Relaxed point defects in TaRu3 (Pm-3m)

Each is one defect in a periodic cell, named by the atoms that it adds and removes. Nearby atoms may have rearranged, and its site needn't be the most stable one. Unless it was free, the lattice is the bulk crystal's, which may come from another functional.

Zn in place of one Ta atom (Ru36Ta11Zn), relaxed in r2SCAN:
48
Lattice="3.8717 7.7433 3.8717 3.8717 3.8717 -7.7433 -7.7433 3.8717 3.8717" pbc="T T T"
Ru 1.961 3.874 -5.827
Ru 0.006 5.81 -5.806
Ru 3.875 5.787 -5.83
Ta 0.011 3.875 -3.874
Ru -1.95 5.82 -3.871
Ru 1.949 5.809 -3.87
Zn -3.864 7.747 -3.869
Ta 0.03 7.732 -3.878
Ta 3.9 7.747 -3.892
Ru 5.839 9.708 -3.868
Ru -3.868 5.821 -1.954
Ru -1.96 7.743 -1.963
Ru 0.006 1.928 -1.915
Ru -1.93 3.876 -1.935
Ru 1.94 3.878 -1.927
Ru 0.006 5.815 -1.933
Ru 1.954 7.747 -1.948
Ru 0.006 9.667 -1.936
Ru 3.876 9.684 -1.942
Ru 1.935 11.614 -1.932
Ru -1.911 1.926 0.003
Ta -3.87 3.875 0.007
Ta 0.008 3.911 0.005
Ru -5.803 5.809 0.002
Ru -1.93 5.815 0.003
Ru 1.942 5.825 0
Ta -3.876 7.732 0.028
Ta 0.006 7.748 0.002
Ta 3.883 7.759 -0.025
Ru -1.932 9.667 0.003
Ru 1.941 9.678 0.001
Ta 0.001 11.58 -0.001
Ru -1.924 3.879 1.937
Ru -3.866 5.809 1.946
Ru 0.004 5.824 1.939
Ru -3.867 9.682 1.937
Ru 0.005 9.678 1.938
Ru -1.93 11.614 1.932
Ru -5.822 3.874 1.955
Ru -1.945 7.747 1.951
Ru 1.972 7.749 1.97
Ru -5.826 5.787 3.872
Ru -1.931 5.81 3.873
Ta -3.889 7.747 3.897
Ta -0.024 7.759 3.881
Ru -1.939 9.684 3.873
Ru -5.803 7.746 5.809
Ru -3.865 9.707 5.836

Zn in place of one Ru atom (Ru35Ta12Zn), relaxed in r2SCAN:
48
Lattice="3.8717 7.7433 3.8717 3.8717 3.8717 -7.7433 -7.7433 3.8717 3.8717" pbc="T T T"
Ru 1.948 3.876 -5.803
Ru 0.004 5.81 -5.802
Zn 3.872 5.808 -5.808
Ta 0.002 3.885 -3.861
Ru 1.945 5.808 -3.878
Ta 0 7.743 -3.872
Ru 1.943 9.685 -3.867
Ru 5.808 9.679 -3.872
Ta 3.872 7.793 -3.813
Ru -0.001 5.836 -1.96
Ru 1.936 3.872 -1.936
Ru -1.944 7.747 -1.938
Ru 1.934 7.749 -1.93
Ru -0.004 9.677 -1.942
Ru 3.894 9.71 -1.926
Ru 1.936 11.615 -1.936
Ta -0.003 3.926 -0.055
Ru -1.924 1.94 0.005
Ta -3.865 3.865 0.004
Ru -1.936 5.808 0
Ru 1.936 5.813 0.001
Ta 3.872 7.743 0
Ta -0.007 7.75 -0.004
Ru -1.948 9.675 -0.005
Ru 1.947 9.679 -0.003
Ta -0.003 11.603 -0.004
Ru 1.929 13.545 -0.005
Ta -3.869 7.689 0.055
Ru -1.927 3.868 1.938
Ru 1.924 3.868 1.931
Ru 0.001 5.815 1.937
Ru -1.931 7.747 1.94
Ru 1.929 7.744 1.927
Ru -3.867 9.675 1.943
Ru 0 9.679 1.936
Ru 3.867 9.683 1.929
Ru -1.929 11.615 1.944
Ru 1.931 11.611 1.931
Ru -0.001 13.543 1.934
Ru -3.87 5.779 1.96
Ru -5.816 5.807 3.878
Ta -3.874 7.73 3.861
Ta 0.003 7.756 3.876
Ru -1.947 9.679 3.875
Ru -1.936 13.545 3.871
Ru -3.894 9.648 5.798
Ru -1.934 11.609 5.801
Ta -3.872 11.565 7.684
